Relaxed surfaces of BaRh4As12 (Im-3)

Miller indices refer to the conventional cell with roughly a = 8.6 Å. A slab's termination, or an adsorbate's site, needn't be the most stable one. Unless it was free, the lattice is the bulk crystal's, which may come from another functional.

A (211) slab (36 As, 3 Ba and 12 Rh atoms), relaxed in r2SCAN+rVV10 with the first 23 atoms held:
51
Lattice="7.445 0 0 0 12.1577 0 0 0 27.5697" pbc="T T F"
As 1.012 3.93 11.913
As 4.948 5.17 12.247
Rh 6.204 3.039 12.448
As 2.497 7.319 12.437
Rh 6.204 9.118 12.448
As 2.466 10.918 12.459
As 0.016 0.909 12.65
As 3.951 2.149 12.984
As 1.012 9.137 13.487
As 5.976 11.248 13.7
As 2.497 3.93 14.012
Rh 3.723 0 14.203
Ba 0 6.079 14.203
Rh 3.723 6.079 14.203
As 4.948 8.228 14.394
As 1.469 0.909 14.706
As 6.433 3.02 14.919
As 3.494 10.008 15.422
As 7.429 11.248 15.756
As 4.979 1.24 15.947
Rh 1.241 3.039 15.958
As 4.948 4.839 15.969
Rh 1.241 9.118 15.958
As 1.563 3.064 8.149
As 0.118 1.215 8.924
As 0.027 4.864 8.912
Rh 3.69 3.101 9.243
As 1.615 8.313 9.608
As 6.07 3.056 9.959
As 3.528 5.239 10.164
Ba 5.053 12.029 10.435
As 0.151 9.911 10.505
Rh 1.206 0.033 10.812
Rh 1.249 6.096 10.76
As 2.453 2.091 10.919
As 6.32 6.959 11.105
As 3.899 9.055 11.392
As 2.486 7.005 16.214
As 6.497 8.223 16.599
As 3.478 3.028 16.961
As 1.037 5.181 17.223
As 5.002 9.982 17.502
Rh 6.092 0.08 17.62
Rh 6.185 5.97 17.599
Ba 2.315 11.961 17.917
As 0.04 2.148 17.985
As 3.954 6.838 18.242
As 6.096 3.926 18.91
Rh 3.945 3.088 19.226
As 2.513 5.098 19.219
As 4.877 0.951 19.453

A (210) slab (72 As, 6 Ba and 24 Rh atoms), relaxed in r2SCAN+rVV10 with the first 46 atoms held:
102
Lattice="8.5968 0 0 0 19.2229 0 0 0 29.244" pbc="T T F"
As 0 12.085 12.11
Ba 0 15.378 12.32
As 0 18.672 12.529
As 4.298 4.066 12.907
As 3.039 16.528 12.895
As 5.557 16.528 12.895
As 3.013 0.563 13.116
As 5.584 0.563 13.116
Rh 2.149 2.883 13.281
Rh 6.448 2.883 13.281
Rh 2.149 12.495 13.281
Rh 6.448 12.495 13.281
As 1.286 5.204 13.446
As 7.311 5.204 13.446
As 0 1.701 13.655
As 1.259 8.461 13.667
As 7.338 8.461 13.667
As 4.298 6.318 14.033
Ba 4.298 9.611 14.242
As 4.298 12.905 14.451
As 1.259 10.762 14.817
As 7.338 10.762 14.817
As 0 17.522 14.829
As 1.286 14.019 15.038
As 7.311 14.019 15.038
Rh 2.149 6.728 15.203
Rh 6.448 6.728 15.203
Rh 2.149 16.339 15.203
Rh 6.448 16.339 15.203
As 3.013 18.66 15.368
As 5.584 18.66 15.368
As 3.039 2.695 15.589
As 5.557 2.695 15.589
As 4.298 15.157 15.577
As 0 0.551 15.955
Ba 0 3.845 16.164
As 0 7.138 16.373
As 3.039 4.995 16.739
As 5.557 4.995 16.739
As 4.298 11.755 16.751
As 3.013 8.252 16.961
As 5.584 8.252 16.961
Rh 2.149 0.961 17.125
Rh 6.448 0.961 17.125
Rh 2.149 10.573 17.125
Rh 6.448 10.573 17.125
As 3.07 6.508 8.019
As 5.527 6.508 8.019
Ba 0 7.962 8.406
As 0 4.621 8.456
As 3.059 8.83 9.065
As 5.538 8.83 9.065
Rh 2.054 4.881 9.6
Rh 6.543 4.881 9.6
As 1.235 0.69 9.817
As 7.361 0.69 9.817
Ba 4.298 1.963 9.876
As 4.298 18.046 10.295
As 4.298 5.18 10.597
As 1.264 2.986 10.957
As 7.333 2.986 10.957
As 0 9.922 11.001
As 1.267 6.394 11.214
As 7.33 6.394 11.214
Rh 2.163 8.657 11.434
Rh 6.433 8.657 11.434
As 3.1 10.975 11.538
As 5.497 10.975 11.538
Rh 2.217 18.338 11.49
Rh 6.38 18.338 11.49
As 4.298 7.477 11.734
As 3.048 14.243 11.696
As 5.548 14.243 11.696
As 1.257 12.843 17.357
As 7.34 12.843 17.357
As 0 9.463 17.515
As 1.257 16.153 17.488
As 7.34 16.153 17.488
As 4.298 13.964 17.934
Ba 4.298 17.301 17.992
As 4.298 1.374 18.427
As 0 5.97 18.632
As 1.257 18.473 18.631
As 7.34 18.473 18.631
As 1.27 2.469 18.91
As 7.327 2.469 18.91
Rh 2.193 4.745 18.854
Rh 6.404 4.745 18.854
Rh 2.107 14.51 18.934
Rh 6.49 14.51 18.934
As 3.054 7.026 19.14
As 5.543 7.026 19.14
As 4.298 3.686 19.483
As 0 14.853 20.092
As 4.298 0.056 20.573
As 3.098 15.923 20.665
As 5.499 15.923 20.665
Rh 2.121 18.171 20.759
Rh 6.476 18.171 20.759
As 1.221 1.231 21.079
As 7.376 1.231 21.079
As 0 17.04 21.174

A (411) slab (72 As, 6 Ba and 24 Rh atoms), relaxed in r2SCAN+rVV10 with the first 48 atoms held:
102
Lattice="12.1577 0 0 -6.0788 12.8951 0 0 0 30.1069" pbc="T T F"
As 6.988 3.022 12.423
As 7.319 7.146 12.546
Rh 0 0.716 12.552
Rh 6.079 0.716 12.552
As -1.24 7.182 12.559
As -0.909 11.306 12.682
As 5.17 4.736 13.029
As -3.93 12.484 13.07
As -3.02 8.86 13.152
As 2.149 5.896 13.468
Rh 3.039 3.582 13.565
Rh 9.118 3.582 13.565
Ba 6.079 10.03 13.565
As 3.93 1.268 13.663
As 3.02 11.199 13.979
As 0.909 2.428 14.102
As 3.93 7.575 14.061
As 0.909 8.753 14.449
As 10.918 0.018 14.585
Rh 0 6.448 14.579
Rh 6.079 6.448 14.579
As 1.24 12.877 14.572
As -0.909 4.142 14.708
As 8.228 5.321 15.096
As -0.909 10.467 15.055
As 9.137 1.696 15.178
As -3.93 11.627 15.494
Ba 6.079 2.866 15.592
Rh -3.039 9.313 15.592
Rh 3.039 9.313 15.592
As -2.149 6.999 15.689
As 3.02 4.035 16.005
As 3.93 0.411 16.088
As 6.988 8.159 16.128
As 0.909 1.589 16.476
As 1.24 5.713 16.599
As 4.839 5.749 16.611
Rh 0 12.179 16.605
Rh 6.079 12.179 16.605
As 5.17 9.874 16.734
As -0.909 3.303 17.082
As 2.149 11.052 17.122
As 3.058 7.428 17.205
As 8.228 4.463 17.52
Rh 3.039 2.149 17.618
Rh 9.118 2.149 17.618
Ba 0 8.597 17.618
As 3.93 12.73 17.716
As 3.024 6.806 8.133
As 4.819 8.5 8.499
As 1.249 8.495 8.555
As 3.094 10.167 9.112
Ba 0.026 11.432 9.369
As 8.398 7.243 9.626
Rh 3.101 5.121 9.81
As -3.049 12.625 9.936
As -2.186 8.949 10.025
As 1.226 1.365 10.458
As 4.839 1.435 10.512
As 6.946 10.231 10.493
As 5.254 5.535 10.625
Rh 6.127 7.88 10.586
Rh 0.041 7.964 10.659
As 5.25 11.821 11.013
As 3.032 3.038 11.148
As 2.102 6.783 11.066
Ba -0.124 4.189 11.312
As 8.244 0.189 11.371
As 3.966 8.445 11.607
Rh -3.047 10.748 11.607
Rh 3.074 10.738 11.603
As 9.061 5.532 11.892
As 9.937 1.791 11.999
As 0.924 9.641 12.07
As -3.073 9.76 18.013
As 7.002 1.036 18.216
As -2.146 6.093 18.19
Rh 6.007 5.043 18.503
Rh 0.07 5.063 18.512
As 6.935 7.318 18.553
As -4.825 11.485 18.586
As -1.254 11.491 18.605
As 5.182 2.734 18.772
As 3.043 0.287 19.189
As 2.174 3.938 19.212
As 5.166 8.998 19.153
Rh 3.011 7.84 19.492
Rh -3.05 7.956 19.515
As 2.15 10.166 19.62
As 3.937 5.595 19.684
Ba -0.184 1.677 19.827
As 0.844 6.778 20.083
As 3.902 11.87 20.113
Rh -0.127 10.71 20.489
Rh 6.181 10.846 20.497
As 6.793 0.166 20.555
As -0.897 8.366 20.669
As 5.109 1.868 21.104
As -3.995 9.532 21.079
Rh 3.144 0.384 21.493
As -2.184 11.085 21.696
As -5.086 12.519 21.957

A (312) slab (60 As, 5 Ba and 20 Rh atoms), relaxed in r2SCAN+rVV10 with the first 43 atoms held:
85
Lattice="7.445 0 0 2.4817 18.5711 0 0 0 30.0542" pbc="T T F"
As 8.457 10.827 12.231
Rh 6.204 4.643 12.363
Rh 3.723 13.928 12.363
As 6.433 17.03 12.495
As 8.914 14.916 12.685
As 7.461 2.589 12.964
As 3.951 3.87 13.057
As 2.466 0.443 13.182
As 4.948 10.106 13.293
Rh 3.723 7.959 13.512
Ba 7.445 7.959 13.512
Rh 8.686 17.245 13.512
As 2.497 5.812 13.73
As 4.979 15.476 13.841
As 3.494 12.048 13.966
As 7.429 13.329 14.06
As 5.976 1.002 14.338
As 3.494 17.46 14.528
Rh 3.723 1.99 14.661
Rh 8.686 11.275 14.661
As 6.433 5.091 14.793
As 1.469 2.978 14.983
As 2.497 9.222 15.261
As 6.433 10.502 15.355
As 4.948 7.075 15.48
As 7.429 16.738 15.591
Rh 1.241 5.306 15.809
Ba 2.482 14.592 15.809
Rh 6.204 14.592 15.809
As 4.979 12.445 16.028
As 4.979 3.537 16.139
As 3.494 0.11 16.264
As 7.429 1.39 16.357
As 8.457 7.634 16.636
As 3.494 5.521 16.826
Rh 6.204 8.622 16.958
Rh 3.723 17.908 16.958
As 8.914 11.724 17.09
As 3.951 9.61 17.28
As 4.979 15.854 17.559
As 8.914 17.135 17.653
As 7.429 13.708 17.778
As 7.429 4.8 17.888
As 1.621 3.776 8.1
As 7.577 5.698 8.653
As 7.582 2.155 9.244
Rh 3.725 4.061 9.204
As 3.498 6.322 9.709
As 6.086 4.145 9.928
Rh 1.268 7.183 10.247
As 3.972 10.49 10.321
As 6.481 8.308 10.409
As 2.471 12.377 10.856
As 4.089 15.903 10.859
Ba 5.068 1.114 10.958
As 2.482 3.376 11.022
Rh 1.214 1.363 11.336
Rh 6.17 10.584 11.404
As 2.644 17.65 11.439
As 2.501 8.879 11.544
As 1.011 5.37 11.667
As 4.995 6.758 11.681
As 6 12.957 11.992
Rh 6.115 2.692 17.991
Rh 3.716 11.925 18.069
As 5.027 0.493 18.325
Ba 2.449 2.541 18.402
As 7.42 10.195 18.409
As 6.044 6.781 18.639
As 2.464 8.024 18.683
As 3.51 14.28 18.92
Rh 3.73 5.934 19.108
As 5.936 12.131 19.085
Rh 8.657 15.138 19.134
As 6.428 16.089 19.605
As 5.126 4.077 19.683
As 1.517 5.259 19.957
As 2.502 11.47 20.246
Rh 8.566 9.379 20.27
Ba 4.753 9.166 20.625
As 7.537 7.132 20.663
As 8.562 13.387 20.818
As 4.987 14.575 20.902
Rh 6.42 12.603 21.293
As 7.332 10.533 21.927

A (321) slab (60 As, 5 Ba and 20 Rh atoms), relaxed in r2SCAN+rVV10 with the first 34 atoms held:
85
Lattice="7.445 0 0 -2.4817 18.5711 0 0 0 28.0858" pbc="T T F"
Rh 1.241 4.643 11.94
Rh 3.723 13.928 11.94
As -0.016 15.693 12.291
As 0.016 8.538 12.495
As 6.433 5.441 12.606
As 1.012 2.302 12.731
As 4.979 17.768 12.885
As -1.469 13.751 12.964
Rh 6.204 1.327 13.089
Rh 1.241 10.612 13.089
Ba 4.963 10.612 13.089
As 3.951 7.473 13.214
As 4.948 3.456 13.293
As 3.951 0.351 13.447
As 3.494 15.784 13.572
As 2.466 12.686 13.683
As 2.497 5.531 13.887
Rh 6.204 7.296 14.238
Rh 1.241 16.581 14.238
As 2.466 9.061 14.589
As 2.497 1.905 14.793
As -1.012 17.379 14.903
As 1.012 14.241 15.028
As 0.016 11.135 15.182
As 1.012 7.118 15.261
Ba 0 3.98 15.386
Rh 3.723 3.98 15.386
Rh -1.241 13.265 15.386
As 6.433 0.841 15.511
As 4.948 15.395 15.591
As 3.951 12.29 15.745
As 5.976 9.151 15.87
As 4.948 6.054 15.98
As 2.497 17.469 16.184
As 4.969 3.47 8.101
Ba 2.336 5.32 8.365
As 1.595 2.11 8.585
Rh 6.278 5.264 8.761
As 0.885 10.195 8.999
As -0.032 7.57 9.142
As -0.756 13.668 9.116
As 0.164 0.183 9.245
Rh 3.777 2.137 9.753
Rh -1.159 11.326 9.844
As 0.076 3.659 9.979
As 3.94 12.064 10.216
As 5.112 15.117 10.157
As 5.831 8.979 10.395
Ba 2.563 17.145 10.493
As 6.039 1.741 10.637
As 4.931 5.893 10.582
Rh 3.707 7.947 10.915
As 2.486 10.102 10.918
As 1.405 14.073 10.899
Rh -1.252 17.295 10.917
As 1.467 7.003 11.104
As 2.514 0.731 11.34
As 3.499 3.907 11.272
As 0.054 12.159 11.641
Rh 1.23 0.663 16.495
Rh 3.716 9.942 16.484
As 4.918 2.421 16.86
As 2.515 13.856 17.097
As 1.454 10.619 17.195
As 3.528 7.603 17.428
As 3.458 0.461 17.51
As 2.501 4.509 17.497
Rh 1.261 6.655 17.498
Rh 3.686 15.945 17.655
As -1.143 12.721 17.837
Ba -0.151 15.831 17.822
As -0.033 8.705 17.896
As 6.442 5.648 18.003
As 1.043 2.538 18.152
As 5.013 17.997 18.36
As 4.864 10.804 18.539
Rh 1.228 12.548 18.542
Rh 6.178 3.236 18.636
As 4.832 14.301 19.24
As 6.061 0.98 19.526
As 3.964 3.954 19.455
As 2.349 16.467 19.648
Rh 3.944 0.056 19.731
As 3.307 12.395 19.706
As 2.527 2.057 20.098

A (111) slab (60 As, 5 Ba and 20 Rh atoms), relaxed in r2SCAN+rVV10 with the first 30 atoms held:
85
Lattice="12.1577 0 0 6.0788 10.5288 0 0 0 28.1928" pbc="T T F"
As 13.067 4.013 11.851
As 9.099 7.735 11.851
As 14.307 9.31 11.851
As 2.149 0.191 12.848
As 10.918 1.766 12.848
As 5.17 8.572 12.848
As 7.319 1.744 12.879
As 3.93 3.319 12.879
As 6.988 5.466 12.879
Ba 12.158 7.019 12.863
As 10.008 4.728 13.876
As 15.216 6.303 13.876
As 11.248 10.026 13.876
Rh 6.079 3.51 14.104
Rh 12.158 3.51 14.104
Rh 9.118 8.774 14.104
Rh 15.197 8.774 14.104
As 9.099 0.716 14.333
As 2.149 2.291 14.333
As 6.988 7.522 14.333
Ba 0 0 15.345
As 5.17 1.553 15.329
As 8.228 3.701 15.329
As 4.839 5.275 15.329
As 13.398 5.253 15.361
As 10.008 6.828 15.361
As 13.067 8.976 15.361
As 11.248 3.007 16.357
As 16.087 8.238 16.357
As 9.137 9.813 16.357
Ba 0 0 7.937
As 13.183 5.037 8.061
As 9.928 7.122 8.061
As 13.362 8.899 8.061
As 11.086 3.119 8.876
As 16.071 8.041 8.876
As 9.316 9.898 8.876
Rh 12.158 7.019 9.248
As 7.107 0.383 9.328
As 2.857 4.183 9.328
As 8.273 5.963 9.328
Rh 2.928 1.725 9.379
Rh 9.199 1.673 9.379
Rh 6.109 7.13 9.379
Ba 6.079 3.51 10.077
As 12.967 1.982 10.336
As 7.39 8.837 10.336
As 16.116 10.239 10.336
As 11.209 5.08 10.392
As 14.312 7.167 10.392
As 10.953 8.811 10.392
As 3.977 1.219 11.401
As 9.114 2.835 11.401
As 5.146 6.475 11.401
Rh 0 0 11.648
Rh 15.174 5.24 11.678
Rh 9.109 5.296 11.678
Rh 12.19 10.521 11.678
Rh 3.057 1.731 16.527
Rh 9.13 1.782 16.527
Rh 6.049 7.015 16.527
Rh 12.158 7.019 16.544
As 7.006 0.533 16.801
As 3.038 4.195 16.801
As 8.193 5.801 16.801
As 13.107 1.945 17.805
As 7.288 8.735 17.805
As 16.078 10.379 17.805
As 11.366 5.073 17.894
As 14.239 7.307 17.894
As 10.868 8.678 17.894
Ba 6.079 3.51 18.163
Rh 9.219 5.31 18.827
Rh 15.107 5.329 18.827
Rh 12.147 10.418 18.827
Rh 0 0 18.95
As 3.901 1.053 18.862
As 9.296 2.852 18.862
As 5.04 6.624 18.862
As 13.162 3.896 19.305
As 8.95 7.711 19.305
As 14.361 9.451 19.305
As 11.174 2.018 20.121
As 16.98 8.668 20.121
As 8.319 10.371 20.121

A (332) slab (72 As, 6 Ba and 24 Rh atoms), relaxed in r2SCAN+rVV10 with the first 43 atoms held:
102
Lattice="12.1577 0 0 0 14.2561 0 0 0 27.9703" pbc="T T F"
As 6.988 6.25 11.851
As 11.248 10.913 12.039
As 8.228 13.744 12.003
As 3.93 4.135 12.225
As 3.02 12.193 12.277
As 7.319 2.584 12.499
As 10.918 2.6 12.465
Rh 3.039 9.72 12.482
Rh 9.118 9.72 12.482
As 2.149 1.049 12.739
As 3.058 7.247 12.687
As 6.988 8.527 12.925
As 10.008 5.697 12.961
As 11.248 13.19 13.113
Rh 0 4.536 13.399
Rh 6.079 4.536 13.399
Ba 6.079 11.664 13.399
As 0.909 10.138 13.684
As 2.149 3.376 13.836
As 5.17 0.545 13.872
As 9.099 1.825 14.11
As 10.008 8.023 14.058
As 1.24 6.472 14.332
As 4.839 6.488 14.298
Rh 3.039 13.608 14.315
Rh 9.118 13.608 14.315
As 9.137 11.135 14.52
As 8.228 4.937 14.572
As 3.93 9.585 14.794
As 0.909 12.415 14.758
As 5.17 2.822 14.946
Ba 0 1.296 15.231
Rh 0 8.424 15.231
Rh 6.079 8.424 15.231
As 6.988 14.026 15.517
As 11.248 4.433 15.705
As 8.228 7.264 15.668
As 3.02 5.713 15.943
As 3.93 11.911 15.891
Rh 3.039 3.24 16.148
Rh 9.118 3.24 16.148
As 10.918 10.376 16.131
As 7.319 10.36 16.165
Ba 0.02 0.046 7.948
As 7.227 12.68 8.329
As 11.019 3.139 8.435
As 3.833 11.004 8.607
As 3.063 4.258 8.785
As 7.078 8.825 8.98
As 3.235 13.702 8.987
Rh 9.115 1.896 9.108
Rh 2.897 1.959 9.06
As 7.019 0.609 9.226
As 10.001 12.031 9.271
As 11.13 5.449 9.352
Ba 6.18 3.9 9.576
Rh 6.061 11.027 9.823
Rh 0.037 11.189 9.922
As 0.783 2.415 9.993
As 2.18 9.983 10.053
As 5.176 7.126 10.176
As 8.979 8.307 10.341
As 10.024 0.128 10.367
As 1.322 13.008 10.594
Rh 3.09 5.703 10.707
As 4.881 12.991 10.668
Rh 9.139 5.822 10.771
As 9.137 3.418 10.869
As 8.233 11.379 10.907
As 0.846 4.713 11.042
As 3.965 1.806 11.145
Ba 0 7.865 11.251
As 5.135 9.306 11.306
Rh 0.009 0.653 11.586
Rh 6.096 0.655 11.612
As 3.053 0.735 16.395
As 2.094 8.907 16.432
As 7.004 2.055 16.575
As 10.001 13.455 16.685
As 11.352 6.749 16.862
Rh 0.047 12.308 16.937
Rh 6.061 12.305 16.99
As 0.957 3.752 17.33
Ba 6.06 5.209 17.343
As 2.19 11.166 17.522
As 5.102 8.394 17.577
As 9.958 1.54 17.738
Rh 9.214 7.136 17.742
As 9.11 9.555 17.743
Rh 2.953 7.173 17.764
As 1.262 0.073 18.014
As 4.794 14.145 18.044
As 9.24 4.724 18.226
As 8.183 12.741 18.276
As 3.849 2.983 18.525
As 0.968 5.92 18.498
As 4.917 10.583 18.482
Rh 6.001 1.775 18.634
Rh 12.107 2.147 18.685
As 8.12 0.778 19.245
As 11.151 4.192 19.58
As 2.115 1.737 19.714

A (201) slab (72 As, 6 Ba and 24 Rh atoms), relaxed in r2SCAN+rVV10 with the first 44 atoms held:
102
Lattice="8.5968 0 0 0 19.2229 0 0 0 28.9264" pbc="T T F"
As 0 12.869 12.187
As 1.286 1.126 12.529
As 7.311 1.126 12.529
As 4.298 17.51 12.517
As 3.039 4.42 12.738
As 5.557 4.42 12.738
Rh 2.149 6.728 12.927
Rh 6.448 6.728 12.927
Rh 2.149 16.339 12.927
Rh 6.448 16.339 12.927
As 1.259 9.036 13.116
As 7.338 9.036 13.116
As 3.013 12.33 13.325
As 5.584 12.33 13.325
As 0 15.169 13.337
As 4.298 0.587 13.667
Ba 0 3.845 13.888
As 4.298 7.102 14.109
As 0 11.743 14.439
As 3.013 14.582 14.451
As 5.584 14.582 14.451
As 1.259 17.876 14.66
As 7.338 17.876 14.66
Rh 2.149 0.961 14.849
Rh 6.448 0.961 14.849
Rh 2.149 10.573 14.849
Rh 6.448 10.573 14.849
As 3.039 3.27 15.038
As 5.557 3.27 15.038
As 1.286 6.563 15.247
As 7.311 6.563 15.247
As 4.298 9.402 15.259
As 0 14.043 15.589
Ba 4.298 17.301 15.81
As 0 1.335 16.032
As 4.298 5.976 16.361
As 1.286 8.815 16.373
As 7.311 8.815 16.373
As 3.039 12.109 16.583
As 5.557 12.109 16.583
Rh 2.149 4.806 16.772
Rh 6.448 4.806 16.772
Rh 2.149 14.417 16.772
Rh 6.448 14.417 16.772
Ba 4.298 2.04 8.146
As 0 18.296 8.149
As 3.062 16.048 8.793
As 5.535 16.048 8.793
As 1.241 1.45 9.125
As 7.356 1.45 9.125
Rh 2.076 18.256 9.26
Rh 6.521 18.256 9.26
As 3.022 4.627 9.507
As 5.575 4.627 9.507
Ba 0 15.244 9.756
As 4.298 12.462 9.965
As 4.298 18.648 10.239
As 3.029 6.853 10.584
As 5.567 6.853 10.584
As 0 4.094 10.662
As 1.219 10.296 10.822
As 7.378 10.296 10.822
Rh 2.157 2.872 11.072
Rh 6.44 2.872 11.072
Rh 2.209 12.511 11.145
Rh 6.388 12.511 11.145
As 3.03 14.887 11.078
As 5.567 14.887 11.078
As 4.298 1.696 11.398
As 1.263 18.078 11.439
As 7.333 18.078 11.439
As 0 6.249 11.731
Ba 4.298 9.581 11.763
As 1.256 16.701 16.951
As 7.34 16.701 16.951
As 3.033 0.858 17.181
As 5.564 0.858 17.181
As 0 3.546 17.285
As 4.298 8.185 17.554
Ba 0 11.592 17.651
As 4.298 14.879 18.033
As 0 0.201 18.285
As 3.054 3.082 18.323
As 5.543 3.082 18.323
As 1.2 6.394 18.432
As 7.397 6.394 18.432
Rh 2.093 18.212 18.479
Rh 6.504 18.212 18.479
Rh 2.074 8.672 18.562
Rh 6.523 8.672 18.562
As 3.048 10.893 18.909
As 5.549 10.893 18.909
As 1.274 14.312 19.084
As 7.323 14.312 19.084
As 4.298 17.147 19.079
As 0 9.205 19.8
As 1.244 16.611 20.114
As 7.352 16.611 20.114
As 4.298 13.565 20.177
Rh 2.144 12.523 20.353
Rh 6.453 12.523 20.353
As 0 11.439 20.827
